Relaxed structures from a DFT study of Sr on Sn's site in Zn2SnO4 (P4122)

They can include metastable forms and reference structures, such as a clean host or a free molecule. Learned potentials proposed many of the starting structures, and made any amorphous part.

A periodic cell (O64Sn15SrZn32), relaxed in DD-RSH-CAM:
112
Lattice="6.133 6.133 -8.6148 6.133 -6.133 -8.6148 -6.133 6.133 -8.6148" pbc="T T T"
Zn 4.802 6.154 -23.728
O 4.554 3.226 -21.676
O 4.584 6.053 -21.628
Zn 6.145 4.732 -21.544
O 7.713 3.178 -21.406
Zn 4.59 7.666 -20.478
O 2.945 4.536 -19.515
Sn 7.56 3.068 -19.375
O 6.231 4.57 -19.449
O 6.156 1.598 -19.261
O 9.028 1.585 -19.268
O 2.948 7.707 -19.289
Zn 4.629 4.611 -18.297
O 1.245 3.141 -17.456
O 1.585 8.976 -17.354
O 7.777 2.977 -17.324
O 1.568 6.212 -17.307
O 7.65 0.145 -17.247
O 10.739 0.148 -17.215
Sn 9.191 1.446 -17.228
Sr 3.035 1.726 -17.204
O 4.563 6.208 -17.157
Sn 3.066 7.532 -17.233
Zn 6.243 1.667 -17.13
O 4.856 3.119 -17.009
Zn 1.494 4.623 -16.163
Zn 1.604 10.477 -16.043
O -0.02 1.601 -15.206
O 9.369 1.586 -15.191
O 3.184 7.707 -15.176
O 5.957 -1.523 -15.082
O 6.04 1.534 -15.118
Sn -1.427 3.069 -15.089
Zn 4.734 6.125 -15.06
Zn -1.393 6.153 -15.079
O -0.086 7.731 -15.133
Sn -1.452 9.214 -15.101
O -0.07 10.684 -15.058
O 9.347 -1.567 -15.006
Zn 4.585 0.029 -14.979
Sn 4.731 3.091 -14.974
O -0.103 4.575 -15.008
O 3.181 -1.672 -14.858
O 3.325 1.613 -14.878
O 3.185 4.531 -14.95
O 6.078 4.591 -14.933
Zn 7.702 1.54 -14.011
Zn 1.541 7.666 -13.985
Zn 1.593 1.552 -13.943
O -1.582 3.178 -13.058
O 4.547 -2.962 -13
Zn 6.144 -1.35 -12.982
O -1.589 6.025 -12.995
O 4.524 6.061 -12.955
O 7.694 -2.862 -12.917
Sn 3.078 -1.481 -12.851
Sn 9.219 -1.428 -12.948
O 4.547 -0.111 -12.907
O 7.74 -0.072 -12.896
O 4.576 3.276 -12.928
Zn -0.016 4.737 -12.915
Sn 3.047 4.702 -12.901
Zn 6.121 4.788 -12.863
O 1.584 -0.111 -12.849
O 1.577 3.227 -12.785
O 7.715 3.174 -12.849
O 1.55 6.052 -12.837
Zn -1.598 7.685 -11.889
Zn 4.574 1.56 -11.846
Zn 4.562 7.673 -11.837
O -3.18 4.457 -10.992
Sn 7.536 -3.039 -10.872
O 6.186 -1.541 -10.922
O -3.32 7.752 -10.938
O 2.92 -1.607 -10.833
Zn 1.388 0.016 -10.766
Zn 7.528 -0.006 -10.79
Sn 7.593 3.05 -10.795
O 0.07 4.551 -10.792
O 2.918 4.567 -10.842
O 6.311 4.613 -10.762
O 6.226 -4.599 -10.734
O 0.084 1.597 -10.715
O 2.921 1.607 -10.659
O 6.224 1.585 -10.741
Sn 1.45 3.081 -10.746
Zn 1.335 6.152 -10.737
Zn -1.603 4.348 -9.804
Zn 4.609 -1.504 -9.715
Zn 4.618 4.612 -9.708
Zn 5.996 -4.458 -8.735
O 1.575 0.114 -8.66
O 1.591 2.95 -8.703
O -3.79 5.653 -8.69
O 4.558 0.115 -8.575
Zn -0.005 1.4 -8.598
Zn 6.137 1.403 -8.636
Sn 3.067 1.467 -8.617
O -2.338 5.669 -8.556
O 4.472 -3.152 -8.523
O -1.587 2.843 -8.495
O 4.541 2.951 -8.53
Zn 1.525 -1.506 -7.521
Zn 1.514 4.61 -7.525
O 3.211 1.605 -6.574
O -0.092 1.584 -6.494
O 3.211 -1.606 -6.399
Sn -1.461 3.049 -6.439
Zn 1.557 1.559 -5.388
Sn 3.053 -1.482 -4.382
O 1.587 -0.108 -4.32
Zn 1.561 0.027 -2.244

A periodic cell (O64Sn15SrZn32, charge -1, net moment 1 μB), relaxed in DD-RSH-CAM:
112
Lattice="6.133 6.133 -8.6148 6.133 -6.133 -8.6148 -6.133 6.133 -8.6148" pbc="T T T"
Zn 4.755 6.141 -23.708
O 4.53 3.217 -21.657
O 4.547 6.05 -21.598
Zn 6.12 4.743 -21.54
O 7.715 3.198 -21.442
O 2.936 4.545 -19.494
O 6.227 4.57 -19.451
Sn 7.568 3.071 -19.396
O 6.191 1.596 -19.33
O 9.035 1.595 -19.292
O 2.949 7.729 -19.282
Zn 4.605 4.571 -18.285
O 1.409 3.009 -17.385
O 7.7 0.13 -17.275
Zn 0.02 1.394 -17.255
O 7.766 2.968 -17.343
O 1.569 6.22 -17.29
O 1.59 9.025 -17.348
O 10.654 0.092 -17.18
Sr 3.082 1.318 -17.241
Sn 9.211 1.467 -17.242
Zn 6.205 1.557 -17.176
O 4.562 6.228 -17.176
Sn 3.059 7.555 -17.234
O 4.778 3.034 -17.07
Zn 1.526 4.558 -16.197
Zn 1.475 10.684 -16.182
O 9.356 1.598 -15.187
O 3.19 7.746 -15.192
O 6.013 -1.534 -15.052
O -0.067 1.582 -15.106
O 6.095 1.603 -15.091
Sn -1.429 3.065 -15.084
Sn 4.698 3.094 -15.057
Zn -1.398 6.131 -15.088
Zn 4.742 6.151 -15.074
O -0.103 7.718 -15.133
Sn -1.47 9.203 -15.079
O 3.177 -1.567 -14.98
O 9.321 -1.585 -14.98
O -0.091 4.565 -15.027
O 3.193 4.553 -14.976
O 6.062 4.593 -14.99
O -0.113 10.675 -15.001
Zn 4.762 0.094 -14.89
O 3.341 1.58 -14.909
Zn 1.598 1.557 -13.984
Zn 7.728 1.557 -13.988
Zn 1.538 7.683 -14.011
O 4.513 -2.922 -13.054
O -1.582 3.203 -13.033
O 4.572 3.258 -12.992
O -1.569 6.035 -12.993
O 4.533 6.075 -12.993
O 7.679 -2.875 -12.868
Sn 3.051 -1.451 -12.925
Zn 6.141 -1.413 -12.913
Sn 9.192 -1.444 -12.923
O 1.572 -0.092 -12.858
O 4.565 -0.117 -12.883
O 7.72 -0.074 -12.876
Zn 0.013 4.739 -12.949
Sn 3.068 4.701 -12.927
Zn 6.123 4.744 -12.926
O 1.576 6.058 -12.873
O 1.606 3.218 -12.817
O 7.767 3.191 -12.818
Zn -1.54 1.542 -11.864
Zn 4.599 1.583 -11.851
Zn -1.601 7.694 -11.882
Zn 4.549 7.7 -11.872
O 2.923 -1.6 -10.877
O 6.212 -1.564 -10.853
O -3.166 4.516 -10.885
O 0.12 4.541 -10.858
O 6.208 4.519 -10.881
O 2.938 4.56 -10.873
O -3.318 7.712 -10.948
O 6.157 -4.533 -10.775
Sn 7.567 -3.077 -10.787
Zn 1.397 0.004 -10.769
Zn 7.526 -0.012 -10.775
Sn 1.486 3.07 -10.778
Sn 7.589 3.067 -10.779
Zn 1.373 6.154 -10.762
O 0.099 1.6 -10.723
O 2.942 1.597 -10.666
O 6.234 1.578 -10.727
Zn -1.508 4.366 -9.827
Zn 4.601 -1.555 -9.707
Zn 4.621 4.61 -9.701
O -4.833 6.013 -8.774
O 1.578 0.104 -8.666
O 1.597 2.95 -8.725
O 4.548 0.096 -8.576
Zn 0.003 1.402 -8.611
Zn 6.13 1.397 -8.627
Sn 3.065 1.461 -8.618
O 4.528 -3.193 -8.514
O -1.592 2.893 -8.526
O 4.539 2.939 -8.515
O -1.235 5.926 -8.521
Zn 1.541 -1.531 -7.523
Zn 1.546 4.618 -7.541
O 3.19 1.599 -6.571
O -0.102 1.618 -6.513
Sn -1.474 3.103 -6.482
O 3.213 -1.595 -6.37
Zn 1.532 1.565 -5.36
Sn 3.069 -1.445 -4.325
O 1.567 -0.113 -4.303
Zn 1.342 0.029 -2.183

A periodic cell (O64Sn15SrZn32, charge -2), relaxed in DD-RSH-CAM:
112
Lattice="6.133 6.133 -8.6148 6.133 -6.133 -8.6148 -6.133 6.133 -8.6148" pbc="T T T"
Zn 4.752 6.144 -23.707
O 4.531 3.214 -21.653
O 4.55 6.053 -21.59
Zn 6.122 4.741 -21.537
O 7.712 3.201 -21.436
O 2.936 4.546 -19.487
O 6.2 1.587 -19.365
Sn 7.565 3.068 -19.384
O 6.226 4.569 -19.449
O 9.04 1.6 -19.29
O 2.944 7.723 -19.278
Zn 4.603 4.561 -18.276
O 1.356 3.038 -17.39
O 7.743 0.102 -17.291
O 7.75 2.955 -17.341
O 1.572 6.228 -17.287
O 1.582 9.025 -17.341
O 10.655 0.103 -17.174
Sr 3.065 1.308 -17.234
Zn 6.118 1.405 -17.212
Sn 9.198 1.474 -17.234
O 4.56 6.226 -17.179
Sn 3.067 7.569 -17.231
O 4.775 3.038 -17.074
Zn 1.529 4.562 -16.19
Zn 1.483 10.687 -16.177
Zn 7.665 4.581 -16.138
O 9.359 1.6 -15.178
O 3.187 7.722 -15.185
Zn 4.785 0.026 -15.062
O -0.069 1.587 -15.101
O 6.113 1.597 -15.073
Sn -1.433 3.07 -15.079
Sn 4.709 3.061 -15.065
Zn -1.403 6.132 -15.08
Zn 4.736 6.126 -15.078
O -0.104 7.719 -15.128
Sn -1.474 9.204 -15.079
O 9.322 -1.585 -14.975
O 3.196 4.546 -14.979
O -0.093 4.57 -15.017
O 6.061 4.582 -14.986
O -0.116 10.676 -14.998
O 3.331 1.583 -14.9
Zn 1.607 1.557 -13.988
Zn 7.724 1.557 -13.986
Zn 1.541 7.685 -14.001
O 4.495 -2.944 -13.041
O -1.58 3.201 -13.028
O 4.577 3.251 -12.991
O -1.571 6.038 -12.991
O 4.534 6.064 -12.988
O 7.688 -2.881 -12.859
Sn 3.058 -1.447 -12.937
Zn 6.14 -1.397 -12.923
Sn 9.193 -1.445 -12.919
O 1.57 -0.094 -12.86
O 4.566 -0.117 -12.937
O 7.731 -0.068 -12.864
Sn -3.06 4.685 -12.914
Zn 0.009 4.741 -12.929
Sn 3.073 4.687 -12.933
Zn 6.125 4.735 -12.928
O 1.582 6.052 -12.875
O 1.601 3.214 -12.813
O 7.769 3.188 -12.811
Zn 4.601 1.563 -11.883
Zn -1.608 7.69 -11.863
Zn 4.541 7.69 -11.867
Zn -1.542 1.552 -11.849
O -3.332 7.716 -10.951
O 2.923 -1.593 -10.881
O 6.204 -1.552 -10.865
O -3.166 4.523 -10.868
O 0.116 4.543 -10.854
O 2.942 4.548 -10.877
O 6.203 4.516 -10.881
O 6.152 -4.536 -10.779
Sn 7.556 -3.073 -10.784
Zn 1.402 -0.001 -10.771
Zn 7.529 -0.007 -10.773
Sn 1.473 3.071 -10.772
Sn 7.598 3.076 -10.77
Zn 1.38 6.144 -10.759
O 0.102 1.586 -10.723
O 2.941 1.596 -10.667
O 6.233 1.582 -10.731
Zn 4.599 -1.553 -9.712
Zn -1.484 4.555 -9.675
Zn 4.622 4.623 -9.698
O -4.868 6.006 -8.771
O 1.581 0.098 -8.663
O 1.593 2.944 -8.72
Zn 6.148 -4.728 -8.639
O 4.551 0.097 -8.573
Zn -0.001 1.401 -8.61
Zn 6.132 1.401 -8.626
Sn 3.066 1.462 -8.618
O 4.514 -3.178 -8.508
O -1.582 2.893 -8.512
O 4.539 2.943 -8.516
O -1.266 6.006 -8.464
Zn 1.509 4.623 -7.538
O 3.191 1.596 -6.569
O -0.1 1.582 -6.505
Sn -1.467 3.074 -6.468
O 3.208 -1.593 -6.356
O -2.968 4.522 -6.368
O -0.072 4.515 -6.355
Zn 1.531 1.563 -5.353
O 1.566 -0.117 -4.299
Zn 1.346 0.026 -2.175

A periodic cell (O64Sn15SrZn32, charge +2), relaxed in DD-RSH-CAM:
112
Lattice="6.133 6.133 -8.6148 6.133 -6.133 -8.6148 -6.133 6.133 -8.6148" pbc="T T T"
Zn 4.666 6.152 -23.717
O 6.001 4.564 -23.622
O 4.48 3.209 -21.633
O 4.52 6.075 -21.613
O 7.744 3.199 -21.502
Zn 6.086 4.787 -21.529
O 2.96 4.539 -19.481
O 6.251 4.591 -19.51
O 6.203 1.58 -19.436
Sn 1.582 3.041 -19.356
Sn 7.564 3.079 -19.419
O 9.024 1.595 -19.288
O 2.926 7.718 -19.287
Zn 4.65 4.596 -18.325
Zn 5.805 1.388 -17.45
O 7.718 2.994 -17.392
O 7.629 0.098 -17.306
O 1.578 6.249 -17.266
Sn 3.109 7.553 -17.255
O 1.689 9.091 -17.304
O 10.631 0.166 -17.181
Sn 9.055 1.48 -17.204
O 4.72 3.036 -17.212
O 4.59 6.231 -17.192
O 1.548 2.966 -17.113
O 2.3 1.847 -16.654
Zn 1.56 4.759 -15.991
O 2.775 1.984 -15.369
Zn 1.397 9.56 -15.392
Sn 4.68 3.135 -15.274
O -0.165 1.602 -15.219
O 9.264 1.625 -15.169
O 3.151 7.765 -15.179
Zn 5.05 -0.059 -15.143
O 5.989 1.623 -15.116
Sn -1.521 3.098 -15.064
O 6.07 4.583 -15.098
Zn -1.457 6.129 -15.071
Zn 4.774 6.144 -15.081
O 0.063 7.898 -15.129
O 9.302 -1.568 -14.984
O -0.121 4.585 -14.999
O 3.258 4.664 -14.969
Sn -1.517 9.222 -15.05
Zn 7.625 1.566 -13.983
Zn 1.337 1.581 -13.936
Zn 1.592 7.542 -13.832
O 4.567 3.167 -13.158
O 4.576 -0.097 -13.079
Zn 6.186 4.64 -13.12
O 4.538 -2.928 -13.027
Sn 3.075 -1.423 -12.959
O -1.592 3.195 -13.021
O -1.56 6.055 -12.983
Zn 6.14 -1.479 -12.866
Sn 9.172 -1.424 -12.927
O 1.577 -0.074 -12.928
O 7.671 -0.085 -12.854
Sn 3.158 4.648 -12.909
Sn -3.026 4.694 -12.879
Zn 0.023 4.721 -12.925
O 4.648 6.019 -12.909
O 7.716 -2.93 -12.806
O 1.642 3.195 -12.844
O 7.704 3.253 -12.783
O 1.639 5.962 -12.831
Zn 4.623 1.546 -11.932
Zn -1.543 1.546 -11.833
Zn -1.672 7.672 -11.803
Zn 4.518 7.703 -11.837
O 2.946 -1.578 -10.928
O 0.202 4.529 -10.884
O 3.035 4.489 -10.876
Zn 1.431 0.002 -10.788
Zn 7.524 0.009 -10.766
O 0.131 1.59 -10.755
Sn 1.538 3.04 -10.808
O -3.103 4.501 -10.823
Zn 1.423 6.137 -10.759
O -3.405 7.553 -10.776
O 6.298 -1.625 -10.726
O 2.993 1.565 -10.7
O 6.227 1.638 -10.723
Sn 7.618 3.091 -10.747
O 6.162 -4.452 -10.621
O 6.416 4.711 -10.549
Zn 4.576 -1.517 -9.712
Zn -1.273 4.449 -9.705
Zn 4.624 4.624 -9.646
O 1.632 2.925 -8.753
Zn 5.85 -4.475 -8.684
O 1.622 0.11 -8.697
Zn 0.038 1.386 -8.636
Zn 6.126 1.396 -8.647
Sn 3.105 1.459 -8.646
Sr -3.701 5.607 -8.592
O 4.421 -3.12 -8.496
O 4.588 0.103 -8.543
O -1.546 2.882 -8.503
O 4.565 2.942 -8.491
O -1.47 5.955 -8.478
Zn 1.566 -1.533 -7.59
Zn 1.555 4.587 -7.594
O 3.241 1.575 -6.577
O -0.085 1.562 -6.515
Sn -1.433 3.041 -6.456
O -3.024 4.437 -6.396
O -0.01 4.449 -6.369
O 3.186 -1.572 -6.327
Zn 1.563 1.598 -5.444
O 1.574 -0.126 -4.432
Zn 1.174 0.215 -2.593

A periodic cell (O64Sn15SrZn32, charge +3, net moment 3 μB), relaxed in DD-RSH-CAM:
112
Lattice="6.133 6.133 -8.6148 6.133 -6.133 -8.6148 -6.133 6.133 -8.6148" pbc="T T T"
Zn 4.729 6.117 -23.708
O 4.473 3.182 -21.636
O 4.538 6.048 -21.618
O 7.732 3.185 -21.469
Zn 6.105 4.764 -21.529
O 2.949 4.538 -19.546
O 6.23 4.56 -19.478
Sn 7.556 3.05 -19.403
O 2.771 1.452 -19.267
O 6.194 1.56 -19.345
O 9.043 1.58 -19.279
O 2.944 7.756 -19.314
Zn 4.588 4.725 -18.433
O 7.682 2.914 -17.354
O 1.791 3.408 -17.383
O 7.695 0.06 -17.298
Zn 6.146 1.39 -17.253
O 1.569 6.291 -17.301
Sn 3.083 7.595 -17.282
O 1.644 9.102 -17.348
O 10.661 0.09 -17.195
Sn 9.125 1.442 -17.214
O 4.73 3.083 -17.184
O 4.541 6.234 -17.176
Sr 2.495 0.026 -16.862
O 1.504 2.354 -16.716
Zn 7.682 4.562 -16.166
Zn 1.564 4.936 -15.933
Zn 1.452 9.61 -15.477
O -0.108 1.524 -15.151
O 6.086 1.614 -15.183
O 9.327 1.588 -15.189
O 3.074 7.856 -15.213
O 3.338 1.429 -15.084
Sn -1.445 3.046 -15.071
Sn 4.609 3 -15.063
O 6 4.479 -15.098
Zn -1.413 6.129 -15.088
Zn 4.782 6.087 -15.102
O 0.017 7.824 -15.132
Sn -1.511 9.183 -15.056
O -0.096 4.569 -15.008
O -0.108 10.643 -14.997
O 3.218 4.538 -14.939
Zn 4.894 0.113 -14.795
Zn 1.587 1.549 -13.982
Zn 7.706 1.565 -13.992
Zn 1.543 7.568 -13.841
O 4.535 -2.929 -13.051
Sn 9.182 -1.426 -12.977
O -1.584 3.195 -13.032
O 4.603 3.189 -13.012
Zn 6.156 4.654 -13.041
O -1.57 6.044 -12.986
O 4.591 6.037 -12.986
O 7.702 -2.939 -12.898
Zn 6.135 -1.469 -12.878
Sn 3.067 -1.45 -12.899
O 1.585 -0.105 -12.881
O 4.589 -0.134 -12.856
O 7.68 -0.092 -12.892
Zn 0.016 4.701 -12.933
Sn 3.128 4.655 -12.876
O 1.666 3.17 -12.837
O 7.725 3.233 -12.817
O 1.611 5.973 -12.839
Zn -1.526 1.534 -11.878
Zn 4.519 7.684 -11.884
Zn 4.601 1.554 -11.807
Zn -1.635 7.654 -11.799
Sn 7.677 -3.102 -10.88
O 2.923 -1.628 -10.872
O 0.167 4.495 -10.901
O 2.983 4.495 -10.855
O -3.176 4.574 -10.874
O 6.28 -1.633 -10.803
Zn 1.412 -0.018 -10.766
Zn 7.51 0.011 -10.798
Sn 1.508 3.014 -10.797
Sn 7.6 3.111 -10.771
Zn 1.389 6.103 -10.755
O 6.199 -4.503 -10.695
O 2.954 1.545 -10.665
O 0.099 1.567 -10.732
O 6.246 1.628 -10.721
O 6.322 4.674 -10.73
Zn -1.444 4.297 -9.915
Zn 4.595 -1.531 -9.722
Zn 4.612 4.559 -9.68
Zn 5.812 -4.607 -8.783
O 1.584 0.071 -8.662
Zn 6.103 1.418 -8.669
O 1.603 2.9 -8.735
O -1.342 5.971 -8.742
O 4.581 0.082 -8.563
Zn 0.021 1.387 -8.633
Sn 3.076 1.422 -8.623
O 4.486 -3.177 -8.515
O -1.576 2.909 -8.533
O 4.549 2.91 -8.501
Zn 1.531 4.559 -7.575
O 3.224 1.549 -6.578
O -0.136 1.579 -6.537
Sn -1.463 3.083 -6.484
O -0.15 4.603 -6.466
O 3.217 -1.622 -6.38
O -3.01 4.521 -6.379
O 3.181 4.542 -6.396
Zn 1.537 1.557 -5.492
O 1.564 -0.124 -4.441
Sn 3.091 -1.452 -4.343
Zn 1.311 0.135 -2.537

A periodic cell (O64Sn15SrZn32, charge -1, net moment 1 μB), relaxed in HSE06:
112
Lattice="6.133 6.133 -8.6148 6.133 -6.133 -8.6148 -6.133 6.133 -8.6148" pbc="T T T"
Zn 4.768 6.142 -23.708
O 6.036 4.548 -23.612
O 4.537 3.22 -21.646
O 4.551 6.07 -21.599
O 7.706 3.199 -21.45
Zn 6.119 4.757 -21.539
O 2.939 4.555 -19.483
O 6.207 4.573 -19.452
Sn 7.556 3.068 -19.392
O 6.168 1.583 -19.327
O 9.037 1.591 -19.306
O 2.946 7.72 -19.293
Zn 4.595 4.558 -18.284
O 1.428 2.988 -17.367
O 7.71 0.115 -17.281
Sr 3.099 1.266 -17.252
O 7.755 2.962 -17.332
O 1.561 6.197 -17.291
O 1.584 9.022 -17.337
O 10.666 0.078 -17.178
Zn 0.035 1.384 -17.246
Zn 6.193 1.522 -17.171
Sn 9.217 1.461 -17.246
O 4.567 6.207 -17.176
Sn 3.058 7.539 -17.236
O 4.77 3.015 -17.089
Zn 1.537 4.543 -16.197
Zn 1.482 10.678 -16.181
O 9.359 1.591 -15.178
O 3.185 7.735 -15.182
O 6.019 -1.515 -15.073
O -0.05 1.577 -15.105
O 6.104 1.605 -15.087
Sn -1.421 3.066 -15.082
Sn 4.695 3.099 -15.068
Zn -1.387 6.13 -15.089
Zn 4.754 6.155 -15.075
O -0.088 7.713 -15.136
Sn -1.463 9.204 -15.079
O 3.171 -1.559 -14.993
O 9.32 -1.576 -14.991
O -0.071 4.57 -15.027
O 3.189 4.568 -14.988
O 6.075 4.599 -14.993
Zn 4.763 0.105 -14.895
O 3.332 1.576 -14.918
Zn 1.602 1.565 -13.99
Zn 7.735 1.567 -13.989
Zn 1.54 7.689 -14.01
O 4.524 -2.915 -13.048
O -1.573 3.205 -13.021
O 4.576 3.259 -12.988
O -1.562 6.053 -12.994
O 4.54 6.095 -12.995
O 7.665 -2.871 -12.879
Sn 3.048 -1.44 -12.923
Zn 6.138 -1.404 -12.91
Sn 9.19 -1.433 -12.924
O 1.564 -0.072 -12.859
O 4.571 -0.101 -12.884
O 7.708 -0.059 -12.879
Sn 3.069 4.715 -12.928
Zn 0.014 4.751 -12.948
Zn 6.122 4.757 -12.928
O 1.569 6.077 -12.869
O 1.599 3.219 -12.829
O 7.761 3.195 -12.825
Zn -1.545 1.553 -11.86
Zn 4.594 1.594 -11.856
Zn -1.604 7.699 -11.879
Zn 4.548 7.711 -11.871
O -3.316 7.704 -10.952
O 2.922 -1.594 -10.865
O -3.16 4.533 -10.867
O 0.105 4.547 -10.861
O 6.192 4.525 -10.883
O 2.94 4.567 -10.862
O 6.148 -4.536 -10.768
Sn 7.568 -3.078 -10.777
O 6.198 -1.563 -10.848
Zn 1.384 0.003 -10.769
Zn 7.514 -0.012 -10.776
Sn 1.478 3.068 -10.779
Sn 7.584 3.071 -10.777
Zn 1.359 6.153 -10.757
O 0.083 1.594 -10.721
O 2.944 1.588 -10.679
O 6.218 1.575 -10.728
Zn -1.509 4.394 -9.797
Zn 4.593 -1.56 -9.707
Zn 4.616 4.606 -9.7
O -4.84 5.994 -8.78
O 1.572 0.086 -8.667
O 1.587 2.95 -8.715
O 4.551 0.079 -8.575
Zn 0.002 1.389 -8.612
Zn 6.129 1.385 -8.628
Sn 3.064 1.451 -8.62
O 4.543 -3.191 -8.523
O -1.588 2.888 -8.534
O 4.546 2.939 -8.526
O -1.224 5.898 -8.49
Zn 1.556 4.616 -7.554
Zn 1.546 -1.54 -7.525
O 3.188 1.59 -6.561
O -0.085 1.623 -6.514
Sn -1.476 3.1 -6.485
O 3.212 -1.587 -6.38
Zn 1.538 1.571 -5.36
Sn 3.072 -1.435 -4.322
O 1.562 -0.096 -4.304
Zn 1.334 0.03 -2.182

A periodic cell (O64Sn15SrZn32, charge -1, net moment 1 μB), relaxed in DD-RSH-CAM:
112
Lattice="6.133 6.133 -8.6148 6.133 -6.133 -8.6148 -6.133 6.133 -8.6148" pbc="T T T"
Zn 4.761 6.154 -23.698
O 6.015 4.543 -23.6
O 4.524 3.218 -21.641
O 4.559 6.06 -21.587
Sn 3.066 4.705 -21.53
Zn 6.118 4.738 -21.509
O 7.715 3.204 -21.424
O 2.94 4.553 -19.483
O 6.199 1.581 -19.353
Sn 7.563 3.06 -19.372
O 6.225 4.562 -19.431
O 9.043 1.598 -19.274
O 2.945 7.745 -19.263
Zn 4.607 4.554 -18.262
O 1.357 3.032 -17.384
O 7.741 0.092 -17.279
O 7.736 2.942 -17.329
O 1.575 6.23 -17.284
O 1.591 9.026 -17.32
O 10.697 0.132 -17.183
Sr 3.05 1.316 -17.223
Zn 6.111 1.395 -17.206
Sn 9.183 1.465 -17.221
O 4.564 6.218 -17.17
Sn 3.078 7.559 -17.22
O 4.72 3.005 -17.074
Zn 1.53 4.573 -16.175
Zn 7.664 4.579 -16.137
Zn 1.51 10.499 -16.019
O 9.365 1.598 -15.17
O 3.182 7.726 -15.173
O -0.057 1.596 -15.129
O 6.107 1.6 -15.07
Sn -1.434 3.075 -15.061
Sn 4.699 3.057 -15.062
Zn -1.397 6.135 -15.074
Zn 4.739 6.121 -15.07
O -0.1 7.732 -15.122
Sn -1.482 9.206 -15.062
O 9.326 -1.575 -14.971
Zn 4.79 0.029 -15.047
O 3.196 4.545 -14.963
O -0.091 4.571 -15.008
O 6.053 4.569 -14.992
O 3.316 1.579 -14.902
Zn 1.602 1.56 -13.961
Zn 7.717 1.568 -13.974
Zn 1.539 7.676 -13.979
O 4.503 -2.944 -13.028
O -1.583 3.198 -13.017
O 4.587 3.259 -12.98
O -1.571 6.042 -12.986
O 4.548 6.057 -12.969
Sn 3.065 -1.447 -12.907
Zn 6.143 -1.387 -12.919
O 1.57 -0.1 -12.852
O 4.566 -0.114 -12.928
O 7.733 -0.057 -12.853
Sn -3.05 4.684 -12.919
Zn 0.012 4.743 -12.919
Sn 3.074 4.69 -12.918
Zn 6.126 4.718 -12.933
O 1.584 6.049 -12.861
O 7.694 -2.874 -12.85
O 1.602 3.217 -12.801
O 7.754 3.213 -12.792
Zn 4.601 1.566 -11.872
Zn -1.599 7.69 -11.859
Zn 4.536 7.689 -11.858
Zn -1.538 1.551 -11.832
O 2.921 -1.597 -10.861
O 6.205 -1.542 -10.856
O 2.945 4.548 -10.864
O -3.178 4.564 -10.862
O -3.339 7.71 -10.931
O 6.171 -4.528 -10.756
Sn 7.573 -3.042 -10.78
Zn 1.399 -0.003 -10.756
Zn 7.524 0.02 -10.772
Sn 1.474 3.069 -10.762
O 0.116 4.541 -10.843
O 6.254 4.599 -10.792
Zn 1.379 6.141 -10.751
O 0.104 1.585 -10.711
O 2.944 1.596 -10.664
O 6.234 1.619 -10.716
Sn 7.607 3.1 -10.749
Zn 4.592 -1.532 -9.705
Zn -1.474 4.553 -9.663
Zn 4.588 4.618 -9.687
Zn 6.062 -4.576 -8.671
O 1.583 0.095 -8.654
O 1.592 2.94 -8.711
O -4.894 5.926 -8.702
O 4.554 0.106 -8.563
Zn 0.001 1.398 -8.603
Zn 6.132 1.401 -8.62
Sn 3.062 1.46 -8.62
O 4.5 -3.168 -8.5
O -1.588 2.895 -8.498
O 4.535 2.949 -8.501
O -1.304 6.017 -8.456
Zn 1.51 4.612 -7.528
O 3.192 1.6 -6.568
O -0.1 1.579 -6.501
Sn -1.463 3.065 -6.455
O 3.208 -1.6 -6.353
O -2.967 4.518 -6.345
O -0.078 4.516 -6.348
Zn 1.537 1.582 -5.378
O 1.567 -0.117 -4.346
Zn 1.37 0.096 -2.341
